Relaxed structures: I4/mmm Pt2Si(101) on P42/nmc ZrO2(001)

7 cells of Pt2Si(101) on 8 of ZrO2(001), with [10-1] along [100]; the film is strained by +4.4% and +0.7% in the plane and −2.6% along its normal. The learned potential PET-MAD placed the film on the substrate, for up to three pairs of terminations. DFT then relaxed up to 6 Å on each side of the interface, with the rest of the substrate held and the rest of the film rigid, and the same atoms of each slab alone.

The strained slab of I4/mmm Pt2Si(101) alone (56 Pt and 28 Si atoms), relaxed in r2SCAN+rVV10:
84
Lattice="-7.1917 0 0 -3.5958 -14.3834 0 0 0 24" pbc="T T F"
Pt -9.835 -14.088 6.767
Pt -6.239 -12.033 6.767
Pt -2.643 -9.979 6.767
Pt -6.239 -7.924 6.767
Pt -2.643 -5.869 6.767
Pt -6.239 -3.814 6.767
Pt -2.643 -1.76 6.767
Si -7.448 -14.09 7.134
Si -3.853 -12.035 7.134
Si -7.448 -9.98 7.134
Si -3.853 -7.926 7.134
Si -7.448 -5.871 7.134
Si -3.853 -3.816 7.134
Si -7.448 -1.761 7.134
Pt -5.045 -14.089 8.058
Pt -8.641 -12.034 8.058
Pt -5.045 -9.979 8.058
Pt -8.641 -7.925 8.058
Pt -5.045 -5.87 8.058
Pt -1.449 -3.815 8.058
Pt -5.045 -1.76 8.058
Pt -7.441 -14.087 9.62
Pt -3.845 -12.032 9.62
Pt -7.441 -9.977 9.62
Pt -3.845 -7.923 9.62
Pt -7.441 -5.868 9.62
Pt -3.845 -3.813 9.62
Pt -7.441 -1.758 9.62
Si -5.045 -14.086 10.412
Si -8.641 -12.031 10.412
Si -5.045 -9.977 10.412
Si -8.641 -7.922 10.412
Si -5.045 -5.867 10.412
Si -1.449 -3.812 10.412
Si -5.045 -1.758 10.412
Pt -9.841 -14.088 11.18
Pt -6.245 -12.033 11.18
Pt -2.649 -9.978 11.18
Pt -6.245 -7.923 11.18
Pt -2.649 -5.868 11.18
Pt -6.245 -3.814 11.18
Pt -2.649 -1.759 11.18
Pt -5.18 -14.088 12.82
Pt -8.775 -12.033 12.82
Pt -5.18 -9.979 12.82
Pt -8.775 -7.924 12.82
Pt -5.18 -5.869 12.82
Pt -1.584 -3.814 12.82
Pt -5.18 -1.759 12.82
Si -9.985 -14.086 13.583
Si -6.389 -12.031 13.583
Si -2.793 -9.976 13.583
Si -6.389 -7.922 13.583
Si -2.793 -5.867 13.583
Si -6.389 -3.812 13.583
Si -2.793 -1.757 13.583
Pt -7.607 -14.088 14.381
Pt -4.011 -12.034 14.381
Pt -7.607 -9.979 14.381
Pt -4.011 -7.924 14.381
Pt -7.607 -5.869 14.381
Pt -4.011 -3.814 14.381
Pt -7.607 -1.76 14.381
Pt -10.016 -14.09 15.947
Pt -6.42 -12.035 15.947
Pt -2.824 -9.98 15.947
Pt -6.42 -7.925 15.947
Pt -2.824 -5.871 15.947
Pt -6.42 -3.816 15.947
Pt -2.824 -1.761 15.947
Si -7.607 -14.088 16.884
Si -4.011 -12.033 16.884
Si -7.607 -9.978 16.884
Si -4.011 -7.924 16.884
Si -7.607 -5.869 16.884
Si -4.011 -3.814 16.884
Si -7.607 -1.759 16.884
Pt -5.217 -14.089 17.251
Pt -8.813 -12.034 17.251
Pt -5.217 -9.98 17.251
Pt -8.813 -7.925 17.251
Pt -5.217 -5.87 17.251
Pt -1.621 -3.815 17.251
Pt -5.217 -1.76 17.251
